Relaxed structures: amorphous Hf39Al25Ta23Zr13 oxide

A learned potential made each cell by melting and quenching, and DFT then relaxed it at 0 K.

A cell of the glass, with its volume free (Al8Hf13O66Ta8Zr4), relaxed in r2SCAN+rVV10:
99
Lattice="10.6531 0 0 0 10.6531 0 0 0 10.6531" pbc="T T T"
O 10.57 10.62 0.143
O 6.687 3.658 0.356
Zr 4.812 2.452 0.568
O 9.958 7.829 0.643
O 9.302 2.81 0.681
O 4.329 4.641 0.692
O 2.285 6.428 0.815
Ta 6.271 5.492 0.89
O 7.97 6.195 1.047
Ta 3.666 8.253 1.34
Hf 9.311 9.562 1.429
Hf 1.575 0.49 1.463
O 3.197 1.851 1.562
O 1.866 8.995 1.687
O 4.622 9.797 1.652
O 5.125 6.87 1.767
O 10.415 5.295 1.879
Zr 0.652 7.065 2.022
O 6.015 1.708 2.105
Ta 10.023 3.537 2.32
O 0.898 2.459 2.364
O 10.529 0.074 2.633
O 5.873 4.556 2.724
O 7.614 9.676 2.699
O 2.973 4.388 2.818
O 8.36 3.058 3.061
Hf 5.869 10.574 3.084
Ta 4.315 5.649 3.221
O 9.766 8.324 3.178
O 3.342 7.381 3.276
Ta 2.772 2.576 3.541
O 2.192 0.668 3.563
Hf 6.594 2.868 3.866
O 1.037 6.636 3.996
O 4.518 2.415 4.106
Al 8.496 9.098 4.131
O 10.308 3.981 4.31
O 5.003 9.367 4.332
O 5.734 6.402 4.479
O 6.865 0.978 4.59
Hf 0.561 10.551 4.567
O 2.081 3.332 5.092
O 3.679 5.415 5.096
O 9.206 10.417 5.054
Hf 2.614 7.462 5.209
Al 5.673 8.028 5.152
O 1.715 9.157 5.261
Hf 10.459 5.786 5.35
O 7.382 8.486 5.368
O 6.677 4.023 5.533
Al 10.209 2.899 5.738
O 8.53 6.098 5.746
O 0.6 1.458 5.87
Al 5.383 5.195 5.915
Al 7.877 0.773 6.104
O 8.625 2.392 6.256
Al 2.685 4.383 6.406
O 10.407 7.633 6.409
O 4.371 7.717 6.353
O 1.686 6.016 6.471
O 4.382 3.903 6.811
O 10.196 4.346 6.815
Hf 8.473 7.856 7.019
O 6.376 0.943 7.227
Hf 8.019 4.575 7.159
O 6.228 6.022 7.226
Al 1.536 1.636 7.455
O 8.472 10.188 7.456
O 3.296 1.097 7.644
O 1.817 3.425 7.636
O 1.196 10.45 7.901
Hf 5.015 2.401 7.963
Zr 0.793 7.253 8.157
O 2.51 8.254 8.181
O 8.653 6.29 8.345
O 6.809 3.415 8.385
Zr 4.922 7.32 8.389
O 6.984 8.311 8.423
O 4.858 9.61 8.365
O 0.102 1.92 8.542
O 3.573 5.813 8.725
Ta 3.021 10.062 8.655
Hf 10.044 0.021 8.85
Al 0.405 3.774 8.781
O 9.853 8.467 8.783
Hf 6.756 10.36 8.815
O 9.209 3.963 8.998
O 0.877 5.578 9.102
O 8.303 1.048 9.459
O 3.934 3.175 9.481
O 5.668 1.256 9.787
Ta 8.055 2.843 9.911
O 6.216 6.436 9.913
Hf 8.247 7.4 10.022
Ta 2.762 4.899 10.185
O 4.071 8.107 10.217
O 2.638 0.017 10.335
O 1.422 3.613 10.346
O 7.874 9.365 10.568

A cell of the glass, with its volume free (Al9Hf13O67Ta7Zr5), relaxed in r2SCAN+rVV10:
101
Lattice="10.6487 0 0 0 10.6487 0 0 0 10.6487" pbc="T T T"
O 0.396 7.809 0.183
O 7.065 3.104 0.347
Zr 2.262 0.372 0.38
O 3.008 6.5 0.433
O 4.987 8.437 0.598
O 8.935 9.165 0.835
Hf 7.211 5.15 0.93
O 9.381 1.745 0.969
O 5.167 5.086 0.976
Hf 6.887 9.128 0.99
O 7.512 7.149 1.208
Al 10.092 3.351 1.256
Hf 9.559 7.296 1.529
Al 3.902 7.478 1.585
O 5.983 0.141 1.834
O 3.547 1.056 1.819
Hf 7.221 1.726 1.86
O 0.563 5.835 1.896
Hf 10.037 10.49 1.92
O 8.812 4.348 2.007
O 1.193 0.581 2.251
O 5.594 2.822 2.498
O 2.971 3.966 2.545
O 0.569 3.123 2.565
O 3.394 8.823 2.693
O 10.568 8.737 2.758
O 8.404 0.24 2.985
Ta 4.825 4.441 2.992
O 4.138 6.411 2.999
O 6.696 5.349 3.067
O 6.268 8.5 3.146
Hf 2.289 2.051 3.18
Zr 4.586 10.442 3.23
Ta 1.19 4.858 3.51
O 8.887 7.072 3.532
O 7.863 2.46 3.714
Hf 8.362 4.368 4.119
O 10.254 4.817 4.437
Ta 7.047 7.222 4.405
O 6.214 0.508 4.534
O 3.443 1.048 4.474
Zr 3.463 7.67 4.523
O 1.887 6.308 4.568
O 1.898 3.443 4.701
Hf 10.037 8.479 4.704
O 4.736 4.07 4.841
O 1.54 8.955 4.907
Ta 8.172 0.902 4.982
O 9.676 10.424 5.112
O 4.074 9.546 5.22
O 7.548 5.587 5.384
O 5.356 7.115 5.362
O 8 8.426 5.561
O 1.196 1.267 5.786
O 8.855 2.482 5.916
O 10.485 7.221 6.145
Ta 2.143 10.372 6.064
Hf 5.348 0.199 6.343
Al 1.559 2.977 6.382
Al 4.649 3.644 6.554
O 3.224 7.257 6.606
O 7.414 0.19 6.708
O 1.315 4.759 6.772
Ta 1.444 6.541 6.792
O 5.557 2.154 7.141
O 3.133 2.905 7.195
Al 5.121 6.852 7.159
O 3.51 0.324 7.342
O 5.56 9.108 7.372
Al 9.376 2.942 7.534
O 4.888 5.095 7.477
O 1.21 9.564 7.503
O 6.955 6.998 7.622
O 9.003 4.639 7.748
Hf 7.687 8.99 7.75
O 0.447 2.715 7.852
Al 3.832 1.796 8.471
O 9.213 7.718 8.489
O 1.115 6.947 8.633
Ta 8.259 6.02 8.687
O 9.213 10.133 8.66
O 8.542 2.099 8.814
O 4.518 7.142 8.855
Hf 0.177 8.915 9.112
Al 1.419 3.25 9.232
O 5.003 0.587 9.321
Hf 4.682 9.088 9.31
Zr 6.494 2.042 9.368
O 4.766 3.143 9.405
O 2.453 4.675 9.35
O 2.392 1.82 9.631
O 6.703 5.327 9.58
O 6.759 8.974 9.585
Zr 4.431 5.206 9.662
Al 9.134 0.78 9.907
O 2.752 9.459 10.004
O 0.2 0.016 10.476
O 0.376 3.88 10.51
Hf 1.223 5.945 10.502
O 9.149 5.873 10.45
O 7.459 0.568 10.617

A cell of the glass, with its volume free (Al8Hf13O66Ta8Zr4), relaxed in r2SCAN+rVV10:
99
Lattice="10.5624 0 0 0 10.5624 0 0 0 10.5624" pbc="T T T"
O 9.685 0.728 0.085
O 4.332 3.909 0.075
O 4.237 0.843 0.171
O 0.662 3.779 0.302
Ta 8.824 7.064 0.311
Ta 1.169 5.569 0.407
O 2.115 7.569 0.567
O 9.912 8.588 0.671
Hf 0.937 1.871 0.777
O 7.122 10.311 0.854
O 4.783 6.915 1.249
O 1.59 10.275 1.433
O 2.58 5.248 1.687
O 10.339 6.121 1.66
O 7.59 7.301 1.717
O 2.632 2.274 1.816
O 4.247 9.176 1.812
Hf 8.748 0.305 1.917
Zr 4.209 3.711 1.926
O 6.086 4.645 2.145
Hf 3.588 0.451 2.37
O 10.392 1.566 2.396
O 5.101 1.794 2.482
Hf 3.25 7.05 2.514
O 8.991 4.039 2.562
Zr 6.145 8.321 2.635
Al 0.992 9.739 3.027
O 8.052 1.766 3.148
O 9.811 9.702 3.243
Al 10.119 5.362 3.263
O 7.221 10.011 3.272
Ta 7.341 4.387 3.443
O 1.861 8.27 3.476
Al 9.71 2.599 3.69
O 0.549 3.862 3.683
O 4.814 7.405 3.826
O 2.048 0.3 3.88
O 3.437 5.32 4.001
Hf 6.267 1.174 4.175
O 8.66 5.803 4.224
O 4.636 10.434 4.216
O 6.129 3.192 4.291
O 0.766 6.152 4.36
O 7.373 7.9 4.459
Ta 1.889 4.444 4.935
Hf 8.542 9.448 4.886
O 2.686 2.772 5.022
O 6.373 5.416 4.957
O 8.655 3.319 5.1
Al 1.817 1.27 5.316
O 0.061 1.721 5.254
Hf 1.457 7.679 5.512
Hf 4.454 6.42 5.613
O 7.659 0.434 5.702
O 10.446 8.974 5.704
O 3.396 8.242 5.842
Al 4.105 9.888 5.836
Ta 7.847 6.522 5.909
O 5.564 1.756 6.048
Hf 6.204 3.696 6.336
O 2.325 5.887 6.307
O 0.643 4.012 6.479
O 2.808 0.391 6.584
O 4.471 4.645 6.646
O 6.047 7.118 6.621
Ta 9.602 2.744 6.72
O 9.663 6.513 6.718
O 8.194 8.43 6.805
O 5.516 9.783 6.898
O 7.624 5.047 7.141
Al 6.567 0.783 7.184
O 7.668 2.479 7.415
Al 9.957 8.294 7.354
O 1.049 7.599 7.577
O 9.939 1.272 7.774
Hf 0.586 5.6 7.854
Zr 6.401 8.378 8.19
O 9.613 3.969 8.341
O 3.011 2.815 8.389
O 5.289 1.206 8.479
Hf 3.242 0.871 8.646
O 5.944 3.984 8.55
O 7.478 10.553 8.617
Zr 3.976 4.494 8.744
O 10.147 9.388 8.717
O 4.776 6.906 8.849
Al 9.2 0.277 8.998
Ta 7.742 3.86 9.132
O 2.15 5.425 9.226
O 2.818 9.337 9.215
O 7.903 7.715 9.397
O 1.499 0.836 9.695
O 10.399 6.348 9.671
O 5.495 9.332 9.75
Ta 6.059 0.72 10.191
O 7.277 2.318 10.204
Hf 1.041 9.344 10.207
Hf 4.05 8.05 10.262
O 8.07 5.188 10.353

A cell of the glass, with its volume free (Al8Hf13O66Ta8Zr4), relaxed in r2SCAN+rVV10:
99
Lattice="10.6985 0 0 0 10.6985 0 0 0 10.6985" pbc="T T T"
O 9.471 4.738 0.107
O 5.494 8.167 0.136
Ta 8.061 5.872 0.282
O 2.529 8.436 0.297
O 10.532 2.326 0.438
Al 5.171 1.411 0.536
O 9.476 0.195 0.615
Hf 9.438 8.847 0.667
Ta 2.844 6.55 0.799
O 4.006 4.961 1.062
O 6.89 1.052 1.209
O 4.529 10.403 1.173
Hf 0.321 4.133 1.259
O 1.223 5.95 1.434
Ta 6.21 9.461 1.352
Ta 0.376 0.795 1.589
O 4.195 2.307 1.741
O 7.06 4.918 1.716
O 8.626 7.19 1.753
O 0.46 9.517 1.77
Hf 2.632 9.304 2.234
O 3.691 7.37 2.303
O 8.117 9.6 2.308
Hf 5.179 4.052 2.501
O 2.12 0.509 2.616
O 1.254 2.756 2.615
O 6.141 8.081 2.705
O 9.636 3.951 2.765
Al 2.974 2.081 3.014
O 9.801 1.157 3.071
Al 8.003 4.46 3.166
Zr 7.694 0.877 3.253
O 5.976 10.67 3.32
O 7.03 2.942 3.424
O 1.638 8.023 3.474
O 5.304 5.538 3.723
Zr 7.982 7.97 3.707
O 3.568 3.668 3.852
O 3.825 9.28 4.006
Hf 4.725 7.365 4.068
Zr 10.51 2.685 4.302
O 7.979 5.815 4.308
O 3.883 1.387 4.389
O 9.799 7.961 4.504
Al 4.768 10.625 4.589
O 8.048 10.048 4.8
Ta 0.819 8.213 5.061
O 9.93 4.315 5.288
O 6.529 7.992 5.374
O 1.447 2.236 5.453
O 1.128 10 5.5
O 9.353 1.65 5.695
Hf 3.536 2.956 5.787
Al 8.203 5.345 6.024
O 1.302 6.611 5.953
O 4.106 6.948 5.955
O 5.584 10.509 6.165
Al 1.628 0.686 6.378
Ta 7.557 9.622 6.579
O 3.281 1.094 6.717
O 2.438 4.468 6.699
O 7.944 3.726 6.797
Hf 0.405 4.866 6.813
O 6.622 5.736 6.886
Al 5.676 7.222 6.895
O 5.267 2.692 6.958
O 9.408 6.135 7.043
O 9.173 8.857 7.156
Ta 8.931 2.181 7.474
O 7.615 0.551 7.603
Hf 2.84 6.409 7.619
Hf 4.913 0.834 7.813
O 10.641 3.137 7.86
O 1.676 8.203 7.895
O 6.458 8.626 7.89
O 1.258 0.442 8.071
Hf 6.377 4.127 8.189
O 4.395 4.675 8.324
O 4.534 7.25 8.317
Hf 10.26 7.531 8.361
O 0.799 5.91 8.461
O 3.952 9.865 8.772
O 9.696 1.137 8.942
O 7.665 2.686 8.998
O 3.148 2.257 9.066
Al 5.176 8.607 9.173
Hf 1.948 9.643 9.29
Hf 0.987 2.048 9.407
O 6.864 5.439 9.65
O 5.809 0.729 9.657
O 2.905 5.939 9.72
O 0.064 8.952 9.785
Ta 3.669 3.93 9.898
O 8.968 7.271 9.921
Zr 7.947 0.826 10.019
O 5.322 3.132 10.371
O 1.754 3.717 10.479
O 7.576 9.525 10.532
O 1.575 0.518 10.667

A cell of the glass, with its volume free (Al9Hf13O67Ta7Zr5), relaxed in r2SCAN+rVV10:
101
Lattice="10.7039 0 0 0 10.7039 0 0 0 10.7039" pbc="T T T"
Hf 7.305 2.303 0.039
Hf 7.558 7.928 0.026
O 2.107 9.724 0.266
Zr 1.773 1.243 0.618
O 1.091 7.313 0.596
Hf 2.131 5.171 0.761
O 4.157 4.626 1.149
O 8.056 6.109 1.052
O 4.622 9.453 1.096
O 0.127 4.846 1.239
O 10.266 10.157 1.207
Hf 6.218 5.234 1.339
O 7.946 1.054 1.524
O 3.63 2.097 1.558
O 7.527 3.592 1.631
O 8.031 8.808 1.808
Hf 1.193 8.751 2.067
O 0.768 2.347 2.177
Al 8.796 10.397 2.292
O 5.74 7.171 2.447
Al 4.402 8.411 2.404
O 1.865 0.073 2.547
O 2.355 4.523 2.799
Ta 3.988 3.291 2.938
O 2.841 7.976 3.028
O 5.732 1.908 3.132
Hf 7.836 2.329 3.143
O 0.32 6.825 3.131
O 5.647 4.405 3.262
Zr 0.337 4.526 3.289
O 9.533 0.941 3.479
O 9.15 3.831 3.549
Hf 6.943 8.419 3.543
Ta 0.681 1.116 3.626
O 5.149 9.473 3.586
O 0.05 9.232 3.741
O 7.444 10.427 3.725
Al 5.767 0.344 3.891
O 3.191 2.571 4.427
O 0.659 2.829 4.641
O 8.536 7.727 4.601
O 4.232 5.855 4.782
Ta 10.46 7.608 4.772
Al 5.732 4.958 4.933
O 10.336 5.376 5.082
O 7.645 2.737 5.154
Al 8.812 4.194 5.301
O 6.036 7.723 5.331
O 1.545 0.58 5.427
O 7.407 5.37 5.374
Ta 3.364 7.359 5.456
O 5.476 0.854 5.569
O 1.516 7.02 5.597
O 3.673 9.259 5.65
Al 1.879 2.472 5.906
O 5.318 3.718 6.155
Al 6.404 2.264 6.264
O 10.689 9.074 6.332
Ta 7.408 7.108 6.446
O 2.139 4.206 6.567
Ta 3.949 0.106 6.699
O 9.41 6.751 6.762
O 3.415 1.993 6.935
O 9.516 3.819 6.897
Al 3.791 3.755 7.075
Zr 0.427 5.304 7.158
O 3.686 6.838 7.171
Ta 0.663 10.692 7.166
O 0.769 1.953 7.326
O 7.854 8.831 7.295
O 9.506 0.408 7.589
O 7.19 1.764 7.722
O 6.37 6.386 7.774
O 2.454 10.27 7.791
O 5.248 10.493 7.947
Zr 9.77 8.218 8.186
O 0.788 7.064 8.305
Hf 9.716 2.425 8.409
Hf 7.406 10.538 8.428
O 4.188 4.313 8.659
O 0.091 4.509 8.974
Hf 4.647 6.429 8.955
O 0.417 9.609 8.979
O 3.925 8.403 9.228
O 8.871 6.838 9.48
O 8.536 0.998 9.733
Hf 1.962 8.137 9.655
O 8.817 9.29 9.704
O 8.617 3.538 9.765
O 3.225 1.179 9.882
O 6.429 9.433 9.855
O 0.243 1.398 9.969
O 2.899 6.243 9.963
Hf 4.489 10.212 10.076
O 5.637 1.349 10.229
Al 9.969 10.595 10.199
Hf 4.198 2.986 10.292
O 6.037 3.918 10.448
Zr 9.471 5.17 10.499
O 5.893 6.713 10.51
O 2.18 3.418 10.611

A cell of the glass, with its volume free (Al8Hf13O66Ta8Zr4), relaxed in r2SCAN+rVV10:
99
Lattice="10.5715 0 0 0 10.5715 0 0 0 10.5715" pbc="T T T"
O 1.63 1.456 0.049
Ta 6.454 0.415 0.337
O 6.014 9.038 0.29
Hf 8.28 6.123 0.639
O 4.664 4.242 0.67
Hf 0.95 8.371 0.748
Ta 3.33 5.464 0.758
O 9.632 7.874 0.81
O 10.242 2.821 0.94
O 7.589 4.008 0.933
O 8.337 10.521 0.852
O 1.856 4.062 1.09
Ta 4.192 8.772 1.109
O 4.532 0.235 1.207
O 1.607 6.536 1.477
O 2.466 9.165 1.842
Ta 1.126 1.84 1.876
Al 8.907 3.489 1.894
O 7.207 6.99 1.953
O 9.515 5.158 2.067
O 4.103 6.893 2.067
O 6.711 1.004 2.244
O 10.542 0.546 2.466
Al 8.625 0.536 2.599
O 2.924 1.799 2.651
Zr 0.808 5.196 2.789
O 5.211 8.996 2.845
Al 6.048 7.33 3.154
Zr 4.836 0.622 3.33
O 8.853 2.384 3.346
O 2.879 4.752 3.303
O 0.847 3.126 3.38
Al 3.7 6.216 3.714
O 8.45 10.025 3.921
O 5.381 5.876 3.954
O 1.086 6.636 4.223
O 4.926 2.528 4.313
Hf 2.901 2.99 4.384
O 10.054 4.746 4.613
O 3.266 0.595 4.751
O 6.619 7.761 4.802
Al 7.146 9.411 4.817
Ta 9.959 2.789 5.009
O 3.566 7.431 4.959
O 5.779 10.504 5.11
Al 10.157 6.389 5.278
O 10.14 8.15 5.364
Hf 1.75 8.32 5.361
O 1.157 2.26 5.582
O 0.934 10.228 5.698
O 3.907 4.72 5.804
O 6.602 4.61 5.901
Hf 5.384 6.439 5.965
O 9.311 1.294 6.107
Hf 5.452 3.051 6.245
Ta 2.464 0.707 6.464
O 3.296 2.629 6.463
O 8.964 3.559 6.517
O 7.679 9.498 6.506
Hf 9.645 9.796 6.497
O 2.94 9.348 6.747
O 9.37 6.079 6.829
O 1.552 7.242 6.999
O 6.795 1.745 7.081
Al 7.912 5.066 7.066
Hf 5.972 10.33 7.273
O 6.801 6.472 7.444
O 4.222 0.752 7.687
Ta 3.16 4.447 7.711
O 4.028 6.29 7.683
O 5.15 8.518 7.699
O 1.231 4.762 7.753
Ta 8.537 2.198 7.994
O 9.923 8.553 8.101
O 1.677 0.616 8.231
O 5.034 3.823 8.158
Hf 0.069 6.641 8.32
Zr 3.095 8.048 8.343
O 9.383 0.347 8.413
O 7.794 3.995 8.507
O 10.322 2.516 8.862
O 2.698 2.963 8.97
O 7.002 10.101 9.037
Zr 6.153 7.4 9.164
Al 0.348 0.852 9.332
O 1.434 7.671 9.536
Hf 3.408 1.085 9.579
O 2.676 5.325 9.581
O 8.113 7.464 9.565
O 7.593 1.91 9.758
Hf 0.932 3.873 9.808
O 10.151 5.399 9.842
Hf 8.899 9.302 9.82
O 3.395 9.604 9.832
Hf 6.292 3.65 9.959
O 5.239 1.786 10.083
O 6.483 5.693 10.086
O 4.164 7.269 10.268
O 0.189 9.989 10.343
